Na2CdSiSeS3 (Cm)

Na2CdSiSeS3 was modelled from Na2CdSiSe4 (I-42m; itself a constructed crystal) by replacing 75% of the Se by S in an ordered pattern.

VASP relaxed the cell in HSE06, with PBE PAW potentials (Na_pv, Si, S, Se, Cd), a 450 eV cutoff, Gaussian smearing of 0.02 eV, 25% exact exchange screened at 0.2 1/Å, and energies, forces and stresses corrected to twice the k-points along each axis by r2SCAN's change. A copy was also relaxed with r2SCAN (VASP) and the machine-learned potential PET-OMAD-S.

Computing times, on virtual CPUs of a shared Intel Xeon server
Method | k-points | One run
HSE06 (VASP) | 3×3×3 | not given
r2SCAN (VASP) | 5×5×5 | not given
r2SCAN+D3(BJ) (GPAW) | 5×5×5 | 5.5 min on 2 CPUs
TASK (GPAW) | 5×5×5 | 3.1 min on 2 CPUs
HSEsol (VASP) | 3×3×3 | not given
HSE06+BSE (VASP) | 5×5×5 | not given
PET-OMAD-S | n/a | under 1 s on 1 CPU
One run is the wall time to compute the 8-atom cell from scratch, at fixed geometry with those k-points, plus any analysis of its bands, orbitals and charges, which differs between methods. Semilocal runs correct the energies, forces and stresses of HSE06 (VASP) and HSEsol (VASP) for a coarse k-mesh, and a single run's time leaves them out. The time of a method with +BSE in its name includes its semilocal bands and screening, but not the run whose gap it borrows.

The formation energy's elemental references include the S8 molecule. The HSE06 k-mesh is coarse, which can put its gap about 0.05 eV off.

The crystal is monoclinic (Cm). Its primitive cell in extended XYZ format, in Å:
8
Lattice="-3.6919 3.5954 3.2621 3.5954 -3.6919 3.2621 3.7306 3.7306 -3.3708" pbc="T T T"
Na 0.135 3.543 3.168
Na 3.543 0.135 3.168
Si 3.662 3.662 -0.13
S 2.461 4.881 -1.401
S 1.125 1.125 4.548
S 4.881 2.461 -1.401
Se 2.368 2.368 1.26
Cd 0.091 0.091 0.031

At 0 K, PET-OMAD-S finds no imaginary vibration in a supercell of 64 atoms.

Property | Method and value
Band gap (eV) | HSE06 gives 3.24, r2SCAN gives 2.76
Formation energy (eV/atom) | HSE06 gives −0.948, r2SCAN gives −1.028, PET-OMAD-S gives −0.875
Volume per atom (Å³) | HSE06 gives 21.87, r2SCAN gives 21.61, PET-OMAD-S gives 21.03
Bulk modulus (GPa) | PET-OMAD-S gives 33
Harmonic-mean electron mass (m_e) | r2SCAN gives 0.308
Harmonic-mean hole mass (m_e) | r2SCAN gives 0.96

In HSE06 the gap is indirect. TASK in the program GPAW disagrees on the harmonic-mean electron mass, giving 1.025 m_e. Excitons were added by the Bethe-Salpeter equation (HSE06+BSE, in VASP), on r2SCAN bands moved rigidly to the gap of HSE06. In tests, such excitons' binding energies lay 10 to 90% above those of published calculations. The ions are held still. In a polar crystal their screening weakens the real binding, at times severalfold if it is well under 1 eV. The equation's k-mesh and limited bands can put its refractive index 5% off, or 10% near the absorption edge. HSE06's gap is often 1 to 3 eV too narrow in a wide-gap crystal, and about 1 eV in a thin film, which puts the excitons too low by as much, and an index up to 15% too high. In HSE06+BSE, the lowest direct exciton's binding energy is 0.48 eV, the lowest bright exciton's energy is 3.18 eV and the mean refractive index at 589 nm is 2.54. The binding energy counts from the smallest direct gap, and that exciton is bright.